Relaxed crystal structures

Sr3Hf3O6(BO3)2 (P-62m), relaxed in r2SCAN:
{"group": "P-62m", "cell": {"a": 8.875, "c": 3.969}, "sites": [["Sr", "3f", 0.5852, 0, 0], ["Hf", "3g", 0.2461, 0, 0.5], ["B", "2d", "1/3", "2/3", 0.5], ["O", "3f", 0.2838, 0, 0], ["O", "3g", 0.7892, 0, 0.5], ["O", "6k", 0.5312, 0.1666, 0.5]]}

LaBeB3O7 (Pc), relaxed in PBEsol:
{"group": "Pn", "cell": {"a": 10.635, "b": 4.421, "c": 4.289, "beta": 90}, "sites": [["La", "2a", 0.5, 0.7152, 0.41], ["Be", "2a", 0.2491, 0.6746, 0.9309], ["B", "2a", 0.2495, 0.3126, 0.4286], ["B", "2a", 0.3781, 0.1729, 0.9339], ["B", "2a", 0.1197, 0.809, 0.4522], ["O", "2a", 0.4986, 0.3041, 0.8314], ["O", "2a", 0.3762, 0.8534, 0.8751], ["O", "2a", 0.1375, 0.1309, 0.3637], ["O", "2a", 0.3651, 0.2212, 0.2771], ["O", "2a", 0.1209, 0.7819, 0.7853], ["O", "2a", 0.2235, 0.6245, 0.309], ["O", "2a", 0.2723, 0.3355, 0.7739]]}

Be2ThB2O7 (Pmn21), relaxed in PBEsol:
{"group": "Pmn2_1", "cell": {"a": 10.569, "b": 4.396, "c": 4.287}, "sites": [["Th", "2a", 0, 0.2764, 0.92], ["Be", "4b", 0.2502, 0.6835, 0.9534], ["B", "4b", 0.3791, 0.1859, 0.9595], ["O", "2a", 0, 0.6706, 0.3445], ["O", "4b", 0.379, 0.8624, 0.8794], ["O", "4b", 0.38, 0.2118, 0.3008], ["O", "4b", 0.2311, 0.6607, 0.3273]]}

Be2ThB2O7 (Pmn21), relaxed in r2SCAN:
{"group": "Pmn2_1", "cell": {"a": 10.612, "b": 4.41, "c": 4.306}, "sites": [["Th", "2a", 0, 0.2728, 0.92], ["Be", "4b", 0.2499, 0.6826, 0.9457], ["B", "4b", 0.3788, 0.1862, 0.9518], ["O", "2a", 0, 0.6755, 0.3357], ["O", "4b", 0.3777, 0.8635, 0.8732], ["O", "4b", 0.3792, 0.2134, 0.2907], ["O", "4b", 0.2296, 0.659, 0.3174]]}

Be2ThB2O7 (Pnma), relaxed in r2SCAN:
{"group": "Pnma", "cell": {"a": 8.809, "b": 10.615, "c": 4.295}, "sites": [["Th", "4c", 0.3588, 0.25, 0.751], ["Be", "8d", 0.3428, 0.0003, 0.3138], ["B", "8d", 0.0931, 0.1288, 0.3151], ["O", "4c", 0.167, 0.25, 0.2083], ["O", "8d", 0.4322, 0.13, 0.2628], ["O", "8d", 0.1048, 0.1285, 0.6568], ["O", "8d", 0.3288, 0.9796, 0.6849]]}

BeThB2O6 (Pca21), relaxed in r2SCAN:
{"group": "Pca2_1", "cell": {"a": 18.141, "b": 4.431, "c": 4.335}, "sites": [["Th", "4a", 0.1483, 0.7427, 0.43], ["B", "4a", 0.0739, 0.1847, 0.9405], ["Be", "4a", -0.0016, 0.6795, 0.9363], ["B", "4a", 0.2138, 0.1969, 0.9321], ["O", "4a", 0.1449, 0.3124, 0.8041], ["O", "4a", 0.0721, 0.8643, 0.8653], ["O", "4a", 0.0784, 0.2222, 0.2749], ["O", "4a", 0.9884, 0.6587, 0.3076], ["O", "4a", 0.2232, 0.3092, 0.2509], ["O", "4a", 0.2138, 0.8696, 0.9295]]}

BeThB2O6 (C2/c), relaxed in r2SCAN:
{"group": "I2/a", "cell": {"a": 8.126, "b": 7.967, "c": 6.406, "beta": 95.38}, "sites": [["Th", "4e", 0.25, 0.0554, 0], ["Be", "4e", 0.25, 0.4719, 0], ["B", "8f", 0.5273, 0.3116, 0.1285], ["O", "8f", 0.3625, 0.3447, 0.158], ["O", "8f", 0.6449, 0.4334, 0.1604], ["O", "8f", 0.5548, 0.1543, 0.0583]]}

BiB3O6 (C2/c), no spin, relaxed in r2SCAN:
{"group": "I2/a", "cell": {"a": 7.938, "b": 8.162, "c": 6.375, "beta": 92.57}, "sites": [["Bi", "4e", 0.25, 0.022, 0], ["B", "4e", 0.25, 0.4732, 0], ["B", "8f", 0.5238, 0.3185, 0.1089], ["O", "8f", 0.3603, 0.3714, 0.1363], ["O", "8f", 0.6555, 0.4286, 0.1474], ["O", "8f", 0.5473, 0.1621, 0.0525]]}

BeThB2O6 (Pca21), no spin, relaxed in r2SCAN:
{"group": "Pca2_1", "cell": {"a": 18.311, "b": 4.463, "c": 4.277}, "sites": [["Th", "4a", 0.1485, 0.7109, 0.43], ["Be", "4a", 0.0717, 0.1765, 0.9277], ["B", "4a", -0.0014, 0.6702, 0.9138], ["B", "4a", 0.2131, 0.1755, 0.933], ["O", "4a", 0.1483, 0.3064, 0.8042], ["O", "4a", 0.0645, 0.8308, 0.8451], ["O", "4a", 0.0702, 0.2157, 0.3009], ["O", "4a", 0.9951, 0.6361, 0.2705], ["O", "4a", 0.2206, 0.2739, 0.2625], ["O", "4a", 0.2099, 0.8475, 0.9232]]}

BeThB2O6 (P21), relaxed in r2SCAN:
{"group": "P2_1", "cell": {"a": 9.3, "b": 4.263, "c": 4.472, "beta": 103.16}, "sites": [["Th", "2a", 0.2945, 0.43, 0.8616], ["B", "2a", 0.1485, 0.9751, 0.2563], ["Be", "2a", 0.9994, 0.9679, 0.6837], ["B", "2a", 0.4279, 0.9648, 0.3868], ["O", "2a", 0.2915, 0.8622, 0.4681], ["O", "2a", 0.1473, 0.8931, 0.9388], ["O", "2a", 0.1533, 0.3161, 0.2858], ["O", "2a", 0.9767, 0.342, 0.6448], ["O", "2a", 0.4397, 0.315, 0.4281], ["O", "2a", 0.4291, 0.909, 0.0694]]}

BeThB2O6 (P21/c), no spin, relaxed in r2SCAN:
{"group": "P2_1/a", "cell": {"a": 7.388, "b": 11.009, "c": 4.773, "beta": 99.59}, "sites": [["Th", "4e", 0.6456, 0.1813, 0.2659], ["Be", "4e", 0.289, 0.1243, 0.7022], ["B", "4e", 0.2307, 0.0361, 0.1695], ["B", "4e", 0.9665, 0.1562, 0.8189], ["O", "4e", 0.3599, 0.1097, 0.3909], ["O", "4e", 1.068, 0.112, 0.0888], ["O", "4e", 0.8091, 0.0783, 0.6927], ["O", "4e", 0.3059, 0.0084, 0.9107], ["O", "4e", 0.083, 0.1828, 0.6136], ["O", "4e", 0.3925, 0.2289, 0.9132]]}
